Relaxed structures: P63/mmc Ta3AlC2(0001) on P63/mmc Ta2AlC(0001)

1 cell of Ta3AlC2(0001) on 1 of Ta2AlC(0001), with [1-210] along [11-20]; the film is strained by −0.4% and −0.4% in the plane and +0.6% along its normal. The learned potential PET-MAD placed the film on the substrate, for up to three pairs of terminations. DFT then relaxed up to 6 Å on each side of the interface, with the rest of the substrate held and the rest of the film rigid, and the same atoms of each slab alone.

The strained slab of P63/mmc Ta3AlC2(0001) alone (2 Al, 4 C and 6 Ta atoms), relaxed in r2SCAN+rVV10:
12
Lattice="3.0678 0 0 -1.5339 2.6568 0 0 0 30.24" pbc="T T F"
Ta 0.056 1.752 6.672
C -1.493 2.647 7.883
Ta 1.578 0.874 9.191
C 0.036 1.764 10.525
Ta 0.012 0.007 11.788
Al 1.546 0.892 14.018
Ta 0.012 0.007 16.247
C 0.012 1.778 17.525
Ta 1.546 0.892 18.836
C 0.011 0.005 20.151
Ta 0.009 1.776 21.405
Al 1.551 0.889 23.606

The interface (4 Al, 6 C and 10 Ta atoms), relaxed in r2SCAN+rVV10:
20
Lattice="3.0678 0 0 -1.5339 2.6568 0 0 0 44.8" pbc="T T F"
Ta 0.004 1.773 6.972
C 0.005 0 8.253
Ta 1.538 0.886 9.514
Al 0 1.771 11.721
Ta 1.551 0.876 13.954
C -1.526 2.653 15.207
Ta -0.001 1.772 16.454
Al 1.54 0.882 18.676
Ta 0.004 1.768 20.888
C -1.532 2.655 22.156
Ta 1.534 0.885 23.468
C -0.001 1.77 24.779
Ta 3.065 0.001 26.049
Al 1.531 0.886 28.279
Ta 3.064 0.001 30.508
C -0.004 1.772 31.786
Ta 1.531 0.886 33.097
C 1.53 2.656 34.412
Ta -0.006 1.77 35.665
Al 1.536 0.883 37.867
